Relaxed crystal structures

LiBiSnTe3 (Imm2), relaxed in r2SCAN+rVV10:
{"group": "Imm2", "cell": {"a": 4.406, "b": 6.222, "c": 13.225}, "sites": [["Li", "2a", 0, 0, 0], ["Sn", "2a", 0, 0, 0.3285], ["Bi", "2a", 0, 0, 0.6681], ["Te", "2b", 0, 0.5, 0.003], ["Te", "2b", 0, 0.5, 0.3399], ["Te", "2b", 0, 0.5, 0.663]]}

LiYSnTe3 (Imm2), relaxed in r2SCAN+rVV10:
{"group": "Imm2", "cell": {"a": 4.359, "b": 6.208, "c": 13.295}, "sites": [["Li", "2a", 0, 0, 0], ["Sn", "2a", 0, 0, 0.3329], ["Y", "2a", 0, 0, 0.6713], ["Te", "2b", 0, 0.5, 0.0107], ["Te", "2b", 0, 0.5, 0.3368], ["Te", "2b", 0, 0.5, 0.6671]]}

NaLaSnTe3 (Imm2), relaxed in r2SCAN+rVV10:
{"group": "Imm2", "cell": {"a": 4.555, "b": 6.417, "c": 13.777}, "sites": [["Na", "2a", 0, 0, 0], ["Sn", "2a", 0, 0, 0.3341], ["La", "2a", 0, 0, 0.6673], ["Te", "2b", 0, 0.5, 0.0032], ["Te", "2b", 0, 0.5, 0.3327], ["Te", "2b", 0, 0.5, 0.6757]]}

NaPbLaTe3 (Imm2), relaxed in r2SCAN+rVV10:
{"group": "Imm2", "cell": {"a": 4.594, "b": 6.469, "c": 13.828}, "sites": [["Na", "2a", 0, 0, 0], ["Pb", "2a", 0, 0, 0.3342], ["La", "2a", 0, 0, 0.6684], ["Te", "2b", 0, 0.5, 0.0065], ["Te", "2b", 0, 0.5, 0.3325], ["Te", "2b", 0, 0.5, 0.6714]]}

PbLaInTe3 (Imm2), relaxed in r2SCAN+rVV10:
{"group": "Imm2", "cell": {"a": 4.589, "b": 6.547, "c": 14.074}, "sites": [["In", "2a", 0, 0, 0], ["Pb", "2a", 0, 0, 0.331], ["La", "2a", 0, 0, 0.6641], ["Te", "2b", 0, 0.5, 0.0034], ["Te", "2b", 0, 0.5, 0.3244], ["Te", "2b", 0, 0.5, 0.671]]}

CaPbSnTe3 (Imm2), relaxed in r2SCAN+rVV10:
{"group": "Imm2", "cell": {"a": 4.526, "b": 6.393, "c": 13.635}, "sites": [["Ca", "2a", 0, 0, 0], ["Pb", "2a", 0, 0, 0.3342], ["Sn", "2a", 0, 0, 0.6674], ["Te", "2b", 0, 0.5, 0.0055], ["Te", "2b", 0, 0.5, 0.3348], ["Te", "2b", 0, 0.5, 0.6639]]}

PbSnGeTe3 (P3m1), relaxed in r2SCAN+rVV10:
{"group": "P3m1", "cell": {"a": 4.399, "c": 11.03}, "sites": [["Ge", "1a", 0, 0, 0], ["Te", "1c", "2/3", "1/3", 0.1333], ["Sn", "1b", "1/3", "2/3", 0.3182], ["Te", "1a", 0, 0, 0.4728], ["Pb", "1c", "2/3", "1/3", 0.6712], ["Te", "1b", "1/3", "2/3", 0.8362]]}

CaPbSnTe3 (I4mm), relaxed in r2SCAN+rVV10:
{"group": "I4mm", "cell": {"a": 4.523, "c": 19.257}, "sites": [["Ca", "2a", 0, 0, 0], ["Te", "2a", 0, 0, 0.1654], ["Pb", "2a", 0, 0, 0.3334], ["Te", "2a", 0, 0, 0.5029], ["Sn", "2a", 0, 0, 0.6661], ["Te", "2a", 0, 0, 0.8339]]}

NaYSnTe3 (C2/m), relaxed in r2SCAN+rVV10:
{"group": "C2/m", "cell": {"a": 19.502, "b": 4.417, "c": 9.008, "beta": 103.68}, "sites": [["Sn", "2a", 0, 0, 0], ["Sn", "2c", 0, 0, 0.5], ["Na", "4i", 0.6665, 0, 0.3392], ["Y", "4i", 0.6672, 0, 0.8298], ["Te", "4i", 0.496, 0, 0.2474], ["Te", "4i", 0.1676, 0, 0.0733], ["Te", "4i", 0.1662, 0, 0.5954]]}

NaYSnTe3 (Imm2), relaxed in r2SCAN+rVV10:
{"group": "Imm2", "cell": {"a": 4.398, "b": 6.27, "c": 13.712}, "sites": [["Na", "2a", 0, 0, 0], ["Sn", "2a", 0, 0, 0.3352], ["Y", "2a", 0, 0, 0.6695], ["Te", "2b", 0, 0.5, 0.0139], ["Te", "2b", 0, 0.5, 0.3278], ["Te", "2b", 0, 0.5, 0.6779]]}

NaPbBiTe3 (Imm2), relaxed in r2SCAN:
{"group": "Imm2", "cell": {"a": 4.513, "b": 6.392, "c": 13.941}, "sites": [["Na", "2a", 0, 0, 0], ["Pb", "2a", 0, 0, 0.331], ["Bi", "2a", 0, 0, 0.6662], ["Te", "2b", 0, 0.5, 0.0109], ["Te", "2b", 0, 0.5, 0.3264], ["Te", "2b", 0, 0.5, 0.6715]]}

PbSnGeTe3 (Cm), relaxed in r2SCAN:
{"group": "Cm", "cell": {"a": 14.824, "b": 4.427, "c": 6.428, "beta": 112.83}, "sites": [["Ge", "2a", 0.015, 0, 0.053], ["Sn", "2a", 0.3414, 0, 0.3527], ["Pb", "2a", 0.6834, 0, 0.6967], ["Te", "2a", 0.9934, 0, 0.4639], ["Te", "2a", 0.3436, 0, 0.8242], ["Te", "2a", 0.6524, 0, 0.1564]]}

PbSnGeTe3 (Cm), relaxed in r2SCAN+rVV10:
{"group": "Cm", "cell": {"a": 14.696, "b": 4.404, "c": 6.364, "beta": 113.75}, "sites": [["Ge", "2a", 0.015, 0, 0.053], ["Sn", "2a", 0.3412, 0, 0.3536], ["Pb", "2a", 0.6839, 0, 0.6984], ["Te", "2a", 0.9976, 0, 0.4731], ["Te", "2a", 0.3489, 0, 0.8349], ["Te", "2a", 0.6571, 0, 0.1616]]}

PbSnGeTe3 (Cm), relaxed in r2SCAN+rVV10:
{"group": "Cm", "cell": {"a": 7.801, "b": 4.399, "c": 10.876, "beta": 90.75}, "sites": [["Ge", "2a", 0.966, 0, 0.009], ["Te", "2a", 0.3392, 0, 0.1547], ["Sn", "2a", 0.6478, 0, 0.3285], ["Te", "2a", 0.0077, 0, 0.4934], ["Pb", "2a", 0.3184, 0, 0.6793], ["Te", "2a", 0.6724, 0, 0.8541]]}
